Relaxed crystal structures

Bi3FeO6 (Cmc21), relaxed in r2SCAN+U:
{"group": "Cmc2_1", "cell": {"a": 9.515, "b": 11.787, "c": 5.502}, "sites": [["Bi", "8b", 0.193, 0.1164, 0.43], ["Bi", "4a", 0, 0.3972, 0.4432], ["Fe", "4a", 0, 0.1938, -0.0168], ["O", "8b", 0.163, 0.2532, 0.144], ["O", "8b", 0.3473, 0.0341, 0.1952], ["O", "4a", 0, 0.0579, 0.163], ["O", "4a", 0, 0.2257, 0.6511]]}

BiFeO3 (Pc), relaxed in r2SCAN+U:
{"group": "Pc", "cell": {"a": 4.767, "b": 5.328, "c": 5.349, "beta": 92.9}, "sites": [["Bi", "2a", 0.473, 0.27, 0.56], ["Fe", "2a", 0.041, 0.2452, 0.0028], ["O", "2a", 0.1556, 0.0255, 0.7307], ["O", "2a", 0.1866, 0.4862, 0.2622], ["O", "2a", 0.6539, 0.2924, 0.9709]]}

Bi4Fe2O9 (Pc), relaxed in r2SCAN+U:
{"group": "Pc", "cell": {"a": 5.052, "b": 16.527, "c": 5.423, "beta": 91.05}, "sites": [["Fe", "2a", 0.04, 0.0767, 0], ["Fe", "2a", 0.1966, 0.4185, -0.0163], ["Bi", "2a", 0.0479, 0.2564, 0.5101], ["Bi", "2a", 0.4743, 0.0841, 0.5522], ["Bi", "2a", 0.4928, 0.2293, 0.0495], ["Bi", "2a", 0.6418, 0.4302, 0.5562], ["O", "2a", 0.6759, 0.0926, 0.9478], ["O", "2a", 0.6449, 0.2099, 0.4427], ["O", "2a", 0.8418, 0.4468, 0.9227], ["O", "2a", 0.1504, 0.0068, 0.7295], ["O", "2a", 0.3714, 0.4869, 0.2334], ["O", "2a", 0.1917, 0.1573, 0.2609], ["O", "2a", 0.2204, 0.1615, 0.7774], ["O", "2a", 0.3538, 0.3527, 0.7365], ["O", "2a", 0.1901, 0.3179, 0.1773]]}

Bi4Fe2O9 (Pc), relaxed in r2SCAN+U:
{"group": "Pc", "cell": {"a": 4.929, "b": 16.686, "c": 5.407, "beta": 87.78}, "sites": [["Fe", "2a", 0.04, 0.0769, 0], ["Fe", "2a", 0.196, 0.4181, -0.0318], ["Bi", "2a", 0.0452, 0.2579, 0.4981], ["Bi", "2a", 0.4662, 0.0836, 0.462], ["Bi", "2a", 0.4991, 0.2276, 0.0101], ["Bi", "2a", 0.649, 0.4322, 0.5248], ["O", "2a", 0.6649, 0.0887, 1.0356], ["O", "2a", 0.6375, 0.2181, 0.4005], ["O", "2a", 0.8344, 0.4432, 0.9052], ["O", "2a", 0.164, -0.0058, 0.7655], ["O", "2a", 0.3685, 0.4856, 0.2213], ["O", "2a", 0.1927, 0.1598, 0.2422], ["O", "2a", 0.2054, 0.1559, 0.7542], ["O", "2a", 0.3489, 0.3551, 0.7055], ["O", "2a", 0.1923, 0.3164, 0.1562]]}

Bi6Fe4O15 (P1), relaxed in r2SCAN+U:
{"group": "P1", "cell": {"a": 4.851, "b": 14.127, "c": 5.428, "alpha": 79.15, "beta": 92.04, "gamma": 88.37}, "sites": [["Fe", "1a", 0.115, 0.511, 0.737], ["Fe", "1a", 0.0943, 0.7047, 0.1358], ["Fe", "1a", 0.0727, 0.8906, 0.5459], ["Fe", "1a", 0.0527, 0.0835, 0.9505], ["Bi", "1a", 1.0186, 0.299, 0.3525], ["Bi", "1a", 0.4966, 0.0744, 0.5191], ["Bi", "1a", 0.433, 0.2858, 0.8997], ["Bi", "1a", 0.5532, 0.5221, 0.3032], ["Bi", "1a", 0.5333, 0.6941, 0.7061], ["Bi", "1a", 0.5035, 0.9012, 0.1029], ["O", "1a", 0.6757, 0.065, 0.9219], ["O", "1a", 0.1227, 0.1989, 0.1001], ["O", "1a", 0.1793, 0.1668, 0.6461], ["O", "1a", 0.5831, 0.2771, 0.2777], ["O", "1a", 0.2725, 0.4293, 0.5256], ["O", "1a", 0.1461, 0.3915, 0.9916], ["O", "1a", 0.7389, 0.5415, 0.675], ["O", "1a", 0.2637, 0.5967, 0.9535], ["O", "1a", 0.2585, 0.6169, 0.4396], ["O", "1a", 0.7151, 0.6862, 0.1106], ["O", "1a", 0.1859, 0.8115, 0.3041], ["O", "1a", 0.1867, 0.7849, 0.8183], ["O", "1a", 0.6897, 0.9099, 0.4988], ["O", "1a", 0.2151, -0.0194, 0.7621], ["O", "1a", 0.2156, 0.998, 0.2555]]}

Bi10Fe8O27 (Cm), relaxed in r2SCAN+U:
{"group": "Cm", "cell": {"a": 5.392, "b": 49.24, "c": 4.798, "beta": 92.36}, "sites": [["Fe", "4b", 0.99, 0.061, 0.166], ["Fe", "4b", 0.4893, 0.1159, 0.1658], ["Fe", "4b", 0.9893, 0.1685, 0.1639], ["Fe", "4b", 0.49, 0.2236, 0.1637], ["Bi", "2a", 0.5022, 0, 0.1143], ["Bi", "2a", 0.0394, 0, 0.5178], ["Bi", "4b", 0.5564, 0.0643, 0.6087], ["Bi", "4b", 0.0489, 0.1129, 0.6], ["Bi", "4b", 0.5494, 0.1718, 0.5988], ["Bi", "4b", 0.0485, 0.2206, 0.596], ["O", "2a", 0.4147, 0, 0.6643], ["O", "4b", 0.9516, 0.0681, 0.7856], ["O", "4b", 0.457, 0.1105, 0.7808], ["O", "4b", 0.9552, 0.1743, 0.7795], ["O", "4b", 0.4568, 0.218, 0.7794], ["O", "4b", 0.7242, 0.0385, 0.3005], ["O", "4b", 0.1862, 0.0273, 0.2166], ["O", "4b", 0.2517, 0.0855, 0.3185], ["O", "4b", 0.7498, 0.0908, 0.3179], ["O", "4b", 0.2105, 0.1386, 0.2692], ["O", "4b", 0.711, 0.1457, 0.2725], ["O", "4b", 0.251, 0.1942, 0.3129], ["O", "4b", 0.7516, 0.1981, 0.3139], ["O", "4b", 0.2147, 0.2469, 0.2738]]}

BiFeO3 (Pc), relaxed in r2SCAN+U:
{"group": "Pc", "cell": {"a": 5.16, "b": 4.759, "c": 5.862, "beta": 104.45}, "sites": [["Fe", "2a", 0, 0.1196, 0], ["Bi", "2a", 0.482, 0.3292, 0.413], ["O", "2a", 0.2428, 0.9894, 0.3084], ["O", "2a", 0.7409, -0.0064, 0.1899], ["O", "2a", 0.1711, 0.4777, 0.0707]]}

BiFeO3 (R3c), relaxed in r2SCAN+U:
{"group": "R3c", "cell": {"a": 5.587, "c": 13.907}, "sites": [["Bi", "6a", 0, 0, 0], ["Fe", "6a", 0, 0, 0.2207], ["O", "18b", 0.4428, 0.0187, 0.952]]}

BiFeO3 (R3c), relaxed in r2SCAN:
{"group": "R3c", "cell": {"a": 5.578, "c": 13.867}, "sites": [["Bi", "6a", 0, 0, 0], ["Fe", "6a", 0, 0, 0.2218], ["O", "18b", 0.4424, 0.0178, 0.9518]]}
